Relaxed point defects in SnO10H22Cl6 (P21/c)

Each is one defect in a periodic cell, named by the atoms that it adds and removes. Nearby atoms may have rearranged, and its site needn't be the most stable one. Unless it was free, the lattice is the bulk crystal's, which may come from another functional.

One interstitial Sn atom (Cl24H88O40Sn5, charge +2), relaxed in r2SCAN+rVV10:
157
Lattice="8.9122 -7.047 -0.0066 8.9122 7.047 -0.0066 0.5757 0 13.6509" pbc="T T T"
Sn 8.84 0.07 0.006
Sn 0.149 0.113 0.054
Cl 6.592 1.002 0.224
Cl 15.733 1.166 0.386
Cl 9.837 2.188 0.712
Cl 10.083 -4.89 0.823
H 6.935 -2.764 1.229
H 3.41 0.019 1.333
O 4.308 2.947 1.401
H 7.231 3.993 1.36
O 13.063 2.967 1.467
H 12.022 0.032 1.64
H 4.125 1.959 1.64
H 5.1 -3.749 1.663
H 5.255 3.204 1.684
H 12.932 2.016 1.774
H 12.532 -3.477 1.902
H 10.988 -2.168 1.916
O 6.426 -3.034 2.018
H 12.397 3.608 1.995
O 3.774 0.548 2.067
O 6.615 3.839 2.097
H 10.951 4.978 2.106
Cl 8.905 -0.725 2.277
O 12.571 0.543 2.262
Cl 8.865 6.243 2.252
O 11.674 -2.509 2.515
H 4.492 0.003 2.503
H 7.041 -3.589 2.574
H 13.286 -0.057 2.61
H 7.14 3.275 2.746
O 11.623 4.567 2.676
H 8.726 -4.983 2.867
H 5.925 -1.653 2.93
H 14.946 -1.736 2.936
H 8.802 1.941 3.093
H 11.188 -2.76 3.343
O 14.491 -0.986 3.389
O 5.524 -0.905 3.444
H 2.562 0.747 3.379
O 8.142 -4.495 3.474
H 11.14 4.292 3.496
H 11.464 0.809 3.618
O 8.189 2.437 3.665
H 7.732 -5.185 4.058
H 13.916 -1.392 4.068
H 4.906 -1.32 4.077
O 2.063 1.007 4.189
H 7.76 1.747 4.24
H 9.281 -3.569 4.272
H 15.558 -0.06 4.376
O 10.887 1.038 4.384
H 6.607 -0.118 4.471
Cl 4.819 2.624 4.547
H 9.273 3.454 4.468
O 10.032 -3.012 4.623
Cl 13.668 2.661 4.608
H 2.72 1.445 4.757
O 9.996 4.059 4.793
H 1.271 0.034 4.909
H 10.135 -0.015 5.028
O 16.157 0.474 4.961
H 11.467 1.497 5.018
O 7.224 0.372 5.085
H 9.651 -1.641 5.15
H 9.645 5.489 5.182
H 17.492 -0.241 5.298
H 10.425 -3.501 5.374
H 8.548 -0.373 5.398
O 9.532 6.47 5.449
O 9.508 -0.695 5.521
H 10.415 3.622 5.562
H 15.636 0.709 5.753
Cl 12.682 -1.416 5.911
H 6.708 0.595 5.883
Cl 3.811 -1.409 6.081
Cl 7.045 -2.683 6.571
Cl 7.006 4.452 6.552
Sn 13.636 -3.503 6.761
Sn 4.761 -3.534 6.867
Cl 11.395 -4.405 7.138
Cl 11.389 2.616 7.237
Cl 14.601 1.368 7.691
Cl 5.691 1.516 7.747
H 11.493 -0.802 7.778
H 2.784 -0.725 7.902
O 8.763 0.561 8.113
O 8.941 -6.421 8.172
H 9.716 0.185 8.234
H 7.964 -3.623 8.3
H 0.982 0.277 8.333
H 7.914 3.539 8.27
H 8.712 1.5 8.421
H 8.796 -5.466 8.519
O 10.975 -0.558 8.571
O 2.254 -0.488 8.693
H 8.115 -0.069 8.697
H 17.211 -0.01 8.653
H 15.694 -1.368 8.751
H 6.781 -1.509 8.856
Cl 13.513 -2.445 9.003
O 8.361 3.079 9.021
O 8.371 -4.109 9.05
Cl 4.737 -2.716 9.153
H 11.579 -0.031 9.153
H 2.854 0.027 9.299
H 9.104 -3.538 9.419
O 7.421 -1.028 9.411
O 16.359 -1.028 9.379
H 13.211 1.271 9.383
H 9.118 3.668 9.369
H 10.65 5.193 9.548
H 10.577 -1.933 9.608
H 4.484 1.316 9.576
H 7.567 2.797 9.984
H 15.844 -0.643 10.115
O 12.706 0.886 10.134
O 10.194 4.528 10.139
O 10.234 -2.613 10.241
H 6.923 -0.779 10.227
H 7.295 -4.397 10.328
O 3.934 0.903 10.273
H 12.319 1.648 10.642
H 9.663 5.07 10.75
H 3.535 1.642 10.794
H 14.188 -2.453 10.922
H 9.677 -2.125 10.878
O 6.955 2.404 10.869
H 13.802 0.261 10.983
H 5.014 -0.016 11.14
H 11.32 3.596 11.077
O 6.886 -4.604 11.217
H 11.377 -3.438 11.165
Cl 9.495 0.781 11.323
Cl 9.597 -6.239 11.398
H 6.422 3.08 11.373
O 5.75 -0.573 11.527
O 14.69 0.035 11.47
H 15.17 0.92 11.46
H 7.561 1.919 11.472
O 11.922 3.029 11.628
O 12.014 -3.971 11.724
H 7.645 -4.676 11.824
H 5.914 -3.532 11.817
O 14.238 -2.793 11.849
H 13.311 -3.268 11.934
H 5.38 -1.952 11.955
H 13.212 3.763 12.027
O 5.234 -2.929 12.267
H 6.127 -0.093 12.292
H 11.411 2.774 12.424
H 11.54 -4.2 12.548
Cl 8.291 5.073 12.835
Cl 8.49 -2.086 12.916
Cl 2.795 -1.076 13.343
Cl 11.734 -0.886 13.298
Sn 14.694 -1.112 13.369

One interstitial Sn atom (Cl24H88O40Sn5, charge +3, atomic moments summing to 0.8 μB), relaxed in r2SCAN+rVV10:
157
Lattice="8.9122 -7.047 -0.0066 8.9122 7.047 -0.0066 0.5757 0 13.6509" pbc="T T T"
Sn 0.101 0.064 0.046
Sn 8.714 0.2 0.05
Cl 6.503 1.048 0.259
Cl 15.555 0.995 0.366
Cl 9.958 -4.873 0.743
Cl 9.851 2.227 0.683
H 7.048 -2.846 1.259
H 3.385 0.005 1.318
O 4.255 2.971 1.416
H 7.177 4.034 1.377
O 13.108 2.955 1.528
H 4.082 1.983 1.642
H 5.146 -3.768 1.704
H 12.141 0.06 1.738
H 5.203 3.227 1.699
H 12.481 -3.459 1.946
H 12.982 2.01 1.874
O 6.519 -3.095 2.038
H 10.97 -2.137 2.016
O 3.751 0.539 2.046
H 12.443 3.607 2.037
O 6.573 3.849 2.116
H 10.965 4.959 2.099
Cl 9.025 -0.673 2.241
Cl 8.838 6.25 2.247
O 12.638 0.572 2.4
H 4.474 -0.006 2.475
H 7.112 -3.65 2.619
O 11.655 -2.522 2.587
H 13.375 -0.015 2.732
O 11.631 4.567 2.687
H 7.114 3.287 2.751
H 5.954 -1.68 2.908
H 14.95 -1.739 2.969
H 8.805 -5.068 3.058
H 8.836 1.964 3.161
H 2.537 0.738 3.349
H 11.176 -2.783 3.418
O 5.535 -0.927 3.394
O 14.517 -0.997 3.457
H 11.141 4.3 3.505
O 8.168 -4.544 3.575
H 11.513 0.831 3.7
O 8.178 2.456 3.682
H 4.918 -1.336 4.032
H 13.932 -1.418 4.118
O 2.012 1.028 4.131
H 7.725 -5.204 4.171
H 7.741 1.766 4.252
H 9.268 -3.574 4.361
H 6.601 -0.12 4.444
O 10.886 1.063 4.428
H 15.567 -0.092 4.458
H 9.26 3.477 4.497
Cl 4.784 2.593 4.558
Cl 13.708 2.657 4.644
O 10.023 -3.008 4.688
H 2.652 1.501 4.692
O 9.998 4.069 4.807
H 1.264 0.041 4.905
H 10.131 0.01 5.046
O 16.161 0.443 5.05
O 7.205 0.372 5.067
H 11.424 1.525 5.095
H 9.645 -1.624 5.182
H 9.666 5.492 5.199
H 8.534 -0.358 5.398
H 17.506 -0.244 5.357
H 10.416 -3.473 5.455
O 9.495 -0.672 5.532
O 9.555 6.475 5.47
H 10.419 3.632 5.575
H 15.636 0.674 5.84
H 6.679 0.575 5.863
Cl 3.832 -1.396 6.048
Cl 12.676 -1.443 5.951
Cl 7.067 -2.65 6.603
Cl 6.995 4.397 6.557
Sn 13.614 -3.55 6.772
Sn 4.778 -3.5 6.875
Cl 11.372 -4.437 7.169
Cl 11.407 2.638 7.27
Cl 14.617 1.406 7.744
H 11.497 -0.865 7.762
H 2.738 -0.781 7.807
Cl 5.677 1.475 7.759
O 8.936 -6.412 8.107
O 8.764 0.537 8.128
H 9.712 0.169 8.219
H 7.993 -3.6 8.279
H 0.971 0.266 8.252
H 7.889 3.501 8.264
H 8.715 1.478 8.425
H 8.813 -5.469 8.47
H 15.795 -1.424 8.578
O 10.999 -0.603 8.566
O 2.217 -0.549 8.607
H 17.201 -0.008 8.584
H 8.129 -0.098 8.733
H 6.838 -1.539 8.899
O 8.398 -4.088 9.034
Cl 13.5 -2.497 9.025
O 8.344 3.061 9.027
H 11.612 -0.05 9.1
Cl 4.745 -2.663 9.159
H 2.83 -0.052 9.209
O 16.372 -1.042 9.267
H 13.237 1.314 9.317
H 9.14 -3.537 9.379
H 9.106 3.663 9.369
O 7.47 -1.052 9.462
H 4.448 1.273 9.537
H 10.628 5.15 9.469
H 10.694 -1.921 9.625
H 15.768 -0.66 9.934
H 7.587 2.815 9.939
O 12.769 0.947 10.111
O 10.18 4.506 10.092
O 3.9 0.843 10.229
H 7.315 -4.355 10.31
O 10.34 -2.566 10.3
H 6.946 -0.777 10.253
H 12.384 1.721 10.631
H 3.45 1.558 10.717
H 9.667 5.076 10.692
H 13.715 0.401 10.779
H 14.138 -2.505 10.917
H 9.735 -2.052 10.872
O 6.93 2.426 10.874
H 11.342 3.591 11.013
H 11.277 -3.252 11.134
H 4.997 -0.045 11.113
O 6.909 -4.574 11.198
O 14.689 0.054 11.292
H 15.202 0.918 11.344
Cl 9.533 -6.285 11.39
Cl 9.579 0.758 11.373
H 6.386 3.103 11.369
O 5.74 -0.569 11.528
H 7.517 1.964 11.502
O 11.944 3.017 11.559
H 7.675 -4.688 11.789
O 11.925 -3.836 11.752
H 5.944 -3.527 11.818
H 12.867 -3.367 11.917
O 14.197 -2.787 11.865
H 5.394 -1.951 11.96
H 13.247 3.768 12.014
O 5.258 -2.929 12.274
H 6.069 -0.061 12.295
H 11.428 2.749 12.347
H 11.477 -4.079 12.6
Cl 8.234 5.006 12.836
Cl 8.662 -2.034 12.955
Sn 14.658 -1.118 13.025
Cl 2.746 -1.104 13.322
Cl 12.167 -0.771 13.322

One interstitial Sn atom (Cl24H88O40Sn5, charge +1, atomic moments summing to 0.8 μB), relaxed in r2SCAN+rVV10:
157
Lattice="8.9122 -7.047 -0.0066 8.9122 7.047 -0.0066 0.5757 0 13.6509" pbc="T T T"
Sn 0.284 0.104 0.049
Sn 8.841 0.074 -0.007
Cl 6.572 0.989 0.216
Cl 15.559 1.142 0.38
Cl 9.799 2.202 0.743
Cl 10.069 -4.761 0.857
H 6.936 -2.782 1.188
H 3.439 0.075 1.343
O 4.313 2.972 1.408
O 13.028 2.996 1.446
H 7.237 4.042 1.362
H 5.072 -3.741 1.611
H 12.054 0.056 1.576
H 4.127 1.987 1.67
H 12.906 2.04 1.745
H 5.262 3.235 1.677
H 12.549 -3.442 1.901
H 11.025 -2.127 1.913
O 6.422 -3.03 1.98
H 12.387 3.642 2.003
O 3.78 0.593 2.104
O 6.617 3.87 2.095
O 12.549 0.565 2.245
H 10.991 5.061 2.2
Cl 8.86 -0.723 2.275
Cl 8.938 6.167 2.363
H 7.025 -3.597 2.537
O 11.702 -2.449 2.532
H 4.506 0.05 2.522
H 13.288 -0.01 2.579
H 7.142 3.311 2.744
O 11.66 4.589 2.73
H 8.714 -4.951 2.789
H 14.969 -1.691 2.932
H 5.949 -1.648 2.894
H 8.774 1.95 3.056
H 11.196 -2.723 3.338
O 8.145 -4.496 3.438
O 5.549 -0.919 3.436
O 14.511 -0.941 3.383
H 2.543 0.752 3.397
H 11.172 4.286 3.535
H 11.442 0.787 3.582
O 8.182 2.439 3.655
H 7.768 -5.209 4.016
H 4.91 -1.355 4.031
H 13.923 -1.349 4.05
H 9.272 -3.574 4.234
O 2.072 0.995 4.228
H 7.757 1.745 4.225
H 15.604 -0.057 4.368
O 10.888 1.016 4.366
H 6.602 -0.134 4.473
Cl 4.811 2.615 4.549
H 9.278 3.447 4.456
O 10.011 -3.012 4.608
Cl 13.68 2.639 4.613
H 2.747 1.429 4.778
O 10.004 4.031 4.808
H 1.299 0.011 4.943
H 10.129 -0.023 5.017
O 16.204 0.47 4.962
H 11.491 1.468 4.983
H 9.635 -1.645 5.142
O 7.214 0.367 5.086
H 9.671 5.47 5.2
H 17.532 -0.263 5.32
H 10.404 -3.512 5.351
H 8.54 -0.37 5.393
O 9.498 -0.698 5.515
O 9.566 6.444 5.491
H 10.397 3.572 5.578
H 15.674 0.714 5.746
Cl 12.664 -1.412 5.885
H 6.696 0.595 5.88
Cl 3.834 -1.432 6.072
Cl 6.99 4.443 6.525
Cl 7.048 -2.699 6.558
Sn 13.624 -3.491 6.756
Sn 13.682 3.484 6.865
Cl 11.381 -4.39 7.138
Cl 11.399 2.597 7.239
Cl 14.603 1.35 7.696
H 11.495 -0.759 7.822
Cl 5.667 1.531 7.763
H 2.798 -0.733 7.877
O 8.945 -6.417 8.104
O 8.766 0.627 8.127
H 7.98 -3.609 8.295
H 0.981 0.277 8.28
H 9.716 0.253 8.258
H 7.911 3.538 8.345
H 8.811 -5.475 8.482
H 8.697 1.56 8.479
O 10.971 -0.509 8.608
H 17.215 -0.013 8.588
H 15.705 -1.367 8.674
O 2.252 -0.494 8.654
H 8.124 -0.027 8.679
H 6.804 -1.5 8.804
O 8.388 -4.11 9.033
Cl 13.493 -2.392 8.966
O 8.343 3.059 9.086
Cl 4.745 -2.729 9.153
H 11.572 0.021 9.194
O 16.382 -1.034 9.291
H 2.839 0.013 9.278
H 9.116 -3.545 9.417
O 7.434 -1.019 9.369
H 13.186 1.342 9.438
H 9.089 3.642 9.437
H 10.559 -1.899 9.638
H 4.459 1.324 9.621
H 10.651 5.194 9.565
H 15.887 -0.689 10.061
O 10.217 -2.598 10.247
H 6.932 -0.794 10.192
O 12.679 0.923 10.165
H 7.429 2.729 10.168
O 10.209 4.554 10.187
H 7.34 -4.44 10.313
O 3.919 0.859 10.289
H 12.294 1.663 10.704
H 3.475 1.553 10.832
H 9.678 5.123 10.774
H 14.088 -2.466 10.904
H 9.653 -2.136 10.897
H 13.844 0.193 10.991
O 6.822 2.385 10.96
H 5.031 -0.078 11.135
H 11.324 3.644 11.143
Cl 9.613 -6.246 11.247
O 6.917 -4.659 11.191
H 11.319 -3.488 11.186
Cl 9.465 0.831 11.328
O 14.747 -0.031 11.403
H 15.213 0.862 11.385
H 6.233 3.127 11.388
O 5.796 -0.617 11.486
H 7.399 1.971 11.64
O 11.951 -4.015 11.749
O 11.921 3.062 11.688
H 7.669 -4.806 11.796
H 5.957 -3.6 11.808
O 14.176 -2.864 11.801
H 13.245 -3.317 11.917
H 5.438 -2.011 11.943
H 13.252 3.739 12.059
O 5.292 -2.98 12.262
H 6.155 -0.147 12.267
H 11.417 2.829 12.494
H 11.486 -4.214 12.59
Cl 8.165 4.848 12.742
Cl 8.472 -2.071 12.886
Cl 11.701 -0.851 13.308
Sn 14.852 -1.105 13.389
Cl 3.105 -0.984 13.373

O in place of one H atom (Cl24H87O41Sn4, charge +1), relaxed in r2SCAN+rVV10:
156
Lattice="8.9122 -7.047 -0.0066 8.9122 7.047 -0.0066 0.5757 0 13.6509" pbc="T T T"
Sn 8.891 -0.008 0.012
Cl 6.636 0.916 0.351
Cl 15.614 0.917 0.364
Cl 9.97 -4.964 0.731
Cl 9.885 2.086 0.843
H 6.809 -2.741 0.981
H 6.942 4.171 1.072
H 12.097 0.002 1.342
H 3.235 0.032 1.439
O 13.061 2.829 1.389
O 4.124 2.879 1.361
H 5.094 -3.85 1.51
H 5.08 3.192 1.503
H 3.988 1.926 1.694
H 12.945 1.851 1.662
O 6.361 -3.019 1.808
H 12.398 -3.512 1.876
H 12.402 3.457 1.911
O 6.422 3.92 1.863
H 10.97 -2.084 1.993
H 11.085 4.947 1.985
O 12.548 0.442 2.096
O 3.627 0.51 2.2
H 7.051 -3.506 2.338
Cl 8.871 -0.871 2.281
Cl 8.933 6.185 2.276
H 13.255 -0.173 2.417
H 8.858 -4.56 2.463
H 4.396 -0.033 2.535
H 7.028 3.385 2.451
O 11.632 -2.515 2.56
O 11.655 4.467 2.611
H 14.799 -1.865 2.722
H 5.937 -1.627 2.744
H 8.693 2.119 2.77
O 8.254 -4.324 3.203
O 14.423 -1.109 3.268
O 5.551 -0.933 3.34
H 11.159 -2.744 3.395
H 11.457 0.738 3.432
O 8.113 2.556 3.426
H 11.066 4.225 3.368
H 7.927 -5.185 3.542
H 2.544 0.725 3.477
H 15.471 -0.259 3.813
H 13.895 -1.503 3.991
H 4.998 -1.409 3.986
H 7.719 1.829 3.975
O 10.969 1.023 4.244
H 9.287 -3.528 4.269
H 6.628 -0.065 4.302
O 16.074 0.462 4.293
O 2.022 0.964 4.292
H 9.189 3.461 4.278
Cl 4.747 2.699 4.52
Cl 14.103 2.179 4.554
O 9.99 -2.974 4.705
O 9.936 4.01 4.661
H 10.122 0.018 4.911
H 1.3 0.056 4.88
O 7.228 0.46 4.9
H 11.643 1.282 4.892
H 2.632 1.43 4.893
H 9.615 -1.572 5.143
H 9.646 5.426 5.119
H 17.522 -0.366 5.263
H 8.525 -0.266 5.261
O 15.189 0.971 5.261
O 9.476 -0.601 5.439
H 10.339 3.497 5.385
O 9.535 6.401 5.428
H 10.369 -3.475 5.456
H 6.7 0.724 5.68
Cl 3.79 -1.687 5.872
Cl 12.69 -1.39 6.004
Cl 7.004 4.478 6.449
Cl 6.94 -2.639 6.584
Sn 13.663 -3.511 6.792
Cl 11.398 -4.443 7.114
Cl 11.503 2.507 7.099
Sn 4.754 -3.459 7.212
Cl 5.721 1.403 7.569
H 2.724 -0.57 7.879
H 11.76 -0.663 8.02
Cl 14.604 1.536 7.974
H 8.059 3.529 8.138
O 8.84 -6.384 8.214
O 8.951 0.64 8.22
H 8.064 -3.498 8.331
H 0.881 0.331 8.372
H 9.897 0.306 8.41
H 8.822 1.621 8.487
H 8.736 -5.426 8.556
O 2.221 -0.366 8.686
H 17.105 0.019 8.727
O 11.211 -0.422 8.79
H 8.291 0.032 8.759
H 15.67 -1.438 8.878
H 6.802 -1.315 8.862
O 8.459 3.041 8.886
O 8.452 -4.007 9.066
Cl 13.651 -2.702 9.074
Cl 4.591 -2.411 9.302
H 2.839 0.157 9.275
H 9.169 3.616 9.287
H 9.207 -3.462 9.434
O 16.33 -0.976 9.424
H 11.789 0.097 9.416
O 7.478 -0.945 9.45
H 4.567 1.388 9.616
H 10.645 5.265 9.645
H 10.704 -1.809 9.687
H 13.434 1.391 9.864
O 10.312 -2.533 10.24
O 3.961 0.955 10.245
H 7.267 2.773 10.186
O 10.257 4.534 10.185
H 6.994 -0.701 10.277
H 15.854 -0.732 10.255
H 7.295 -4.252 10.376
O 12.813 0.938 10.466
H 3.571 1.689 10.79
H 9.652 4.966 10.818
H 9.743 -2.093 10.899
H 12.393 1.659 11.003
O 6.791 2.484 10.999
H 11.408 -3.423 11.147
O 6.747 -4.515 11.155
H 5.067 0.047 11.179
H 11.348 3.658 11.219
H 13.947 0.001 11.294
Cl 9.524 -6.256 11.368
Cl 9.508 0.859 11.398
H 7.469 2.043 11.542
O 14.718 -0.551 11.603
O 5.797 -0.504 11.575
O 12.009 -3.987 11.71
H 6.019 3.459 11.731
H 7.355 -4.98 11.755
O 11.935 3.126 11.819
H 5.968 -3.519 11.851
H 14.406 -1.993 12.003
H 13.329 -3.294 12.091
H 5.449 -1.914 12.06
H 13.278 3.842 12.197
O 14.282 -2.971 12.271
H 6.183 0.001 12.32
O 5.317 -2.881 12.374
H 15.129 -0.086 12.359
H 11.491 -4.242 12.499
H 11.399 2.905 12.607
Cl 8.49 -2.109 12.83
Cl 8.529 4.905 12.86
Cl 11.717 -0.953 13.325
Cl 2.874 -0.955 13.372
Sn 9.52 7.009 13.637

O in place of one H atom (Cl24H87O41Sn4, charge -1, atomic moments summing to 1.7 μB), relaxed in r2SCAN+rVV10:
156
Lattice="8.9122 -7.047 -0.0066 8.9122 7.047 -0.0066 0.5757 0 13.6509" pbc="T T T"
Sn 8.9 -0.007 0.026
Cl 6.636 0.885 0.362
Cl 15.426 0.919 0.368
Cl 9.989 -4.806 0.833
Cl 9.882 2.084 0.859
H 6.857 -2.775 1.034
H 6.979 4.178 1.029
H 3.297 0.011 1.342
H 12.133 0.054 1.377
O 4.186 2.863 1.359
O 13.035 2.907 1.381
H 5.078 -3.81 1.512
H 5.144 3.179 1.503
H 4.036 1.893 1.661
H 12.925 1.943 1.678
O 6.464 3.922 1.827
H 12.463 -3.538 1.871
O 6.38 -3.023 1.852
H 12.402 3.557 1.929
H 11.044 -2.122 1.959
O 3.68 0.496 2.114
O 12.548 0.501 2.144
H 11.012 5.001 2.111
Cl 8.89 -0.867 2.298
Cl 8.966 5.991 2.349
H 7.029 -3.546 2.398
H 13.293 -0.081 2.443
H 7.082 3.425 2.428
H 8.811 -4.627 2.52
H 4.412 -0.06 2.494
O 11.706 -2.496 2.565
O 11.686 4.536 2.645
H 14.819 -1.826 2.683
H 5.917 -1.679 2.819
H 8.745 2.141 2.818
O 14.452 -1.079 3.239
O 8.22 -4.36 3.266
H 11.199 -2.751 3.372
O 5.538 -0.966 3.398
H 2.547 0.74 3.381
H 11.445 0.73 3.458
O 8.151 2.572 3.463
H 11.204 4.249 3.456
H 7.895 -5.196 3.662
H 15.568 -0.293 3.832
H 13.923 -1.477 3.956
H 4.951 -1.42 4.032
H 7.748 1.841 3.995
H 9.286 -3.533 4.248
O 2.083 0.996 4.22
H 6.637 -0.104 4.346
O 10.973 1.005 4.284
O 16.211 0.313 4.381
H 9.274 3.491 4.352
Cl 4.803 2.682 4.527
O 10.007 -2.988 4.672
Cl 13.644 2.717 4.676
O 10.027 4.009 4.748
H 2.756 1.435 4.77
H 11.651 1.446 4.825
H 1.381 0.026 4.887
O 7.244 0.437 4.924
H 10.18 0.025 4.967
H 9.65 -1.582 5.147
H 9.772 5.431 5.139
H 8.721 6.676 5.112
H 8.566 -0.286 5.285
H 10.383 -3.502 5.415
O 9.623 6.415 5.416
O 9.514 -0.618 5.466
O 15.522 0.603 5.51
H 10.377 3.512 5.517
H 6.727 0.685 5.715
Cl 3.77 -1.361 6.049
Cl 12.696 -1.422 5.996
Cl 7.018 4.448 6.485
Cl 6.971 -2.56 6.585
Sn 4.758 3.529 6.805
Sn 4.7 -3.462 6.96
Cl 11.413 -4.46 7.099
Cl 11.32 2.713 7.255
Cl 5.735 1.423 7.614
H 2.72 -0.658 7.944
Cl 14.472 1.561 7.946
H 11.738 -0.626 8.006
O 8.829 -6.415 8.146
H 7.997 -3.525 8.239
O 8.911 0.667 8.231
H 8.017 3.541 8.243
H 0.863 0.301 8.353
H 9.86 0.341 8.401
H 8.712 -5.457 8.479
H 8.776 1.637 8.535
O 2.182 -0.406 8.719
H 17.088 0.009 8.667
H 6.841 -1.397 8.84
O 11.183 -0.4 8.776
H 8.256 0.024 8.755
H 15.601 -1.391 8.867
O 8.397 -4.033 8.974
O 8.408 3.045 8.99
Cl 13.611 -2.691 9.077
Cl 4.652 -2.464 9.166
H 9.144 -3.492 9.348
H 2.781 0.119 9.318
O 7.482 -0.961 9.428
O 16.305 -0.976 9.393
H 11.758 0.119 9.408
H 9.137 3.611 9.38
H 10.66 -1.817 9.671
H 4.512 1.414 9.66
H 10.607 5.262 9.68
H 13.371 1.4 9.787
O 10.262 -2.548 10.205
H 6.967 -0.71 10.236
H 15.877 -0.724 10.246
O 10.242 4.515 10.217
H 7.259 -4.312 10.289
O 3.923 0.947 10.28
H 7.221 2.766 10.262
O 12.79 0.951 10.437
H 3.514 1.651 10.846
H 9.674 -2.119 10.854
H 9.661 4.915 10.899
H 12.382 1.675 10.977
O 6.747 -4.557 11.096
O 6.709 2.465 11.052
Cl 9.499 -6.156 11.241
H 11.341 -3.458 11.181
H 5.059 0.015 11.155
H 11.358 3.67 11.198
H 13.96 0.033 11.269
Cl 9.497 0.859 11.411
O 5.822 -0.518 11.511
O 14.71 -0.532 11.596
H 7.381 2.09 11.646
H 7.378 -5.029 11.67
O 11.956 -3.981 11.76
H 5.988 -3.575 11.772
O 11.934 3.125 11.801
H 5.945 3.492 11.759
H 5.471 -1.959 11.996
H 14.362 -1.943 11.997
H 13.256 -3.249 12.1
H 13.3 3.824 12.155
O 5.348 -2.921 12.304
O 14.212 -2.922 12.272
H 6.184 -0.029 12.277
H 15.117 -0.07 12.366
H 11.446 -4.23 12.562
H 11.403 2.954 12.603
Cl 8.504 -2.101 12.839
Cl 8.476 4.756 12.771
Cl 3.043 -0.945 13.339
Cl 11.735 -0.922 13.336
Sn 9.517 7.009 13.621

O in place of one Sn atom (Cl24H88O41Sn3, charge +2), relaxed in r2SCAN+rVV10:
156
Lattice="8.9122 -7.047 -0.0066 8.9122 7.047 -0.0066 0.5757 0 13.6509" pbc="T T T"
Cl 8.9 -3.892 0.107
O 0.842 0.143 0.209
Sn 9.025 0.31 0.154
Cl 15.479 -0.406 0.279
Cl 6.648 0.74 0.403
Cl 9.821 2.446 0.815
H 12.345 -0.023 1.365
O 13.162 2.906 1.426
H 7.25 3.952 1.355
H 6.97 -2.549 1.519
O 4.405 2.848 1.496
H 5.166 -3.773 1.676
H 13.057 1.932 1.717
H 5.334 3.169 1.75
H 3.479 -0.049 1.802
H 12.606 -3.563 1.922
H 11.031 -2.222 1.885
Cl 0.613 -0.194 1.922
H 4.259 1.902 1.86
H 12.473 3.521 1.926
H 10.947 4.873 2.035
O 12.758 0.472 2.1
O 6.433 -3.004 2.185
O 6.723 3.809 2.158
Cl 8.927 -0.817 2.261
O 11.662 -2.634 2.496
H 13.434 -0.134 2.526
O 3.892 0.542 2.452
O 11.672 4.531 2.581
H 7.066 -3.573 2.713
H 7.287 3.247 2.763
H 14.958 -1.805 2.93
H 4.637 0.015 2.883
H 8.708 -5.045 3.041
H 5.972 -1.674 3.211
H 11.172 -2.805 3.336
O 14.48 -1.064 3.377
H 11.496 0.719 3.357
H 9.061 1.899 3.375
H 11.253 4.292 3.446
O 8.122 -4.496 3.588
O 5.665 -0.88 3.713
H 2.803 0.939 3.73
O 8.335 2.428 3.753
H 13.9 -1.478 4.049
O 10.917 1.061 4.078
H 7.631 -5.147 4.161
H 9.286 -3.496 4.431
H 5.071 -1.216 4.419
H 15.394 -0.066 4.393
O 2.099 1.154 4.391
H 7.864 1.799 4.365
H 9.339 3.483 4.504
O 9.334 6.474 4.52
H 1.222 0.174 4.563
H 11.509 1.639 4.597
Cl 4.945 2.648 4.593
Cl 13.568 2.695 4.564
O 10.05 -2.935 4.717
H 6.773 -0.062 4.66
H 9.601 5.498 4.74
O 10.074 4.115 4.753
H 17.343 -0.24 4.861
O 16.018 0.478 4.945
H 10.244 0.046 4.967
H 9.757 -1.537 5.232
O 7.395 0.458 5.24
H 2.526 1.474 5.211
H 10.5 -3.413 5.447
H 8.691 -0.229 5.494
O 9.665 -0.569 5.56
H 10.45 3.812 5.607
H 15.591 0.629 5.812
Cl 12.755 -1.423 5.913
Cl 3.729 -1.376 6.03
H 6.896 0.707 6.047
Cl 6.962 -2.607 6.413
Cl 7.102 4.456 6.573
Sn 4.831 3.55 6.824
Sn 13.621 3.541 6.84
Cl 11.469 -4.458 7.106
Cl 11.339 2.732 7.232
H 11.618 -0.496 7.646
Cl 14.567 1.419 7.619
Cl 5.788 1.452 7.72
H 7.964 -3.727 7.929
H 2.792 -0.749 7.865
O 8.897 -6.577 8.034
H 8.764 -5.597 8.299
H 0.933 0.164 8.282
H 9.832 0.398 8.289
O 8.858 0.761 8.262
O 11.116 -0.32 8.466
H 7.969 3.576 8.481
O 2.254 -0.512 8.646
H 17.148 -0.101 8.605
O 8.383 -4.171 8.695
H 8.759 1.702 8.651
H 15.648 -1.436 8.771
H 8.257 0.1 8.767
H 6.972 -1.555 8.919
H 9.135 -3.59 8.988
Cl 13.572 -2.61 9.041
Cl 4.786 -2.636 9.101
H 11.712 0.197 9.076
H 10.641 -1.81 9.22
H 2.853 0.014 9.245
O 8.377 3.093 9.229
O 16.294 -1 9.355
O 7.535 -1.03 9.518
H 4.619 1.147 9.463
H 13.333 1.473 9.499
H 9.058 3.707 9.619
H 10.679 5.225 9.638
O 10.135 -2.466 9.762
H 7.224 -4.424 10.045
H 9.406 -1.942 10.139
H 15.764 -0.698 10.123
O 12.695 1.056 10.112
O 4.019 0.822 10.167
H 6.935 -0.772 10.256
O 10.219 4.744 10.377
H 3.586 1.634 10.538
H 7.171 2.796 10.46
H 11.153 -3.493 10.685
H 12.312 1.786 10.656
O 6.876 -4.713 10.923
H 13.657 -0.03 10.898
H 9.806 5.494 10.859
H 5.015 -0.064 11.107
O 6.605 2.541 11.233
H 11.317 3.814 11.191
Cl 9.454 -6.307 11.3
H 7.641 -5.213 11.305
O 11.634 -4.125 11.279
O 14.34 -0.616 11.335
Cl 9.365 0.698 11.469
H 10.94 -4.769 11.56
H 6.106 -3.8 11.615
O 5.704 -0.625 11.582
O 11.923 3.177 11.678
H 13.896 -2.048 11.82
H 5.619 3.446 11.784
H 12.879 -3.393 11.919
H 5.54 -2.181 11.905
H 7.18 2.076 11.859
H 13.378 3.629 11.974
H 14.678 -0.1 12.083
O 5.435 -3.152 12.162
O 13.776 -2.995 12.18
H 6.072 -0.087 12.306
H 11.455 2.929 12.495
Cl 8.58 -2.393 12.814
Cl 7.966 5.108 12.984
Cl 2.929 -0.451 13.312
Cl 11.699 -0.784 13.353
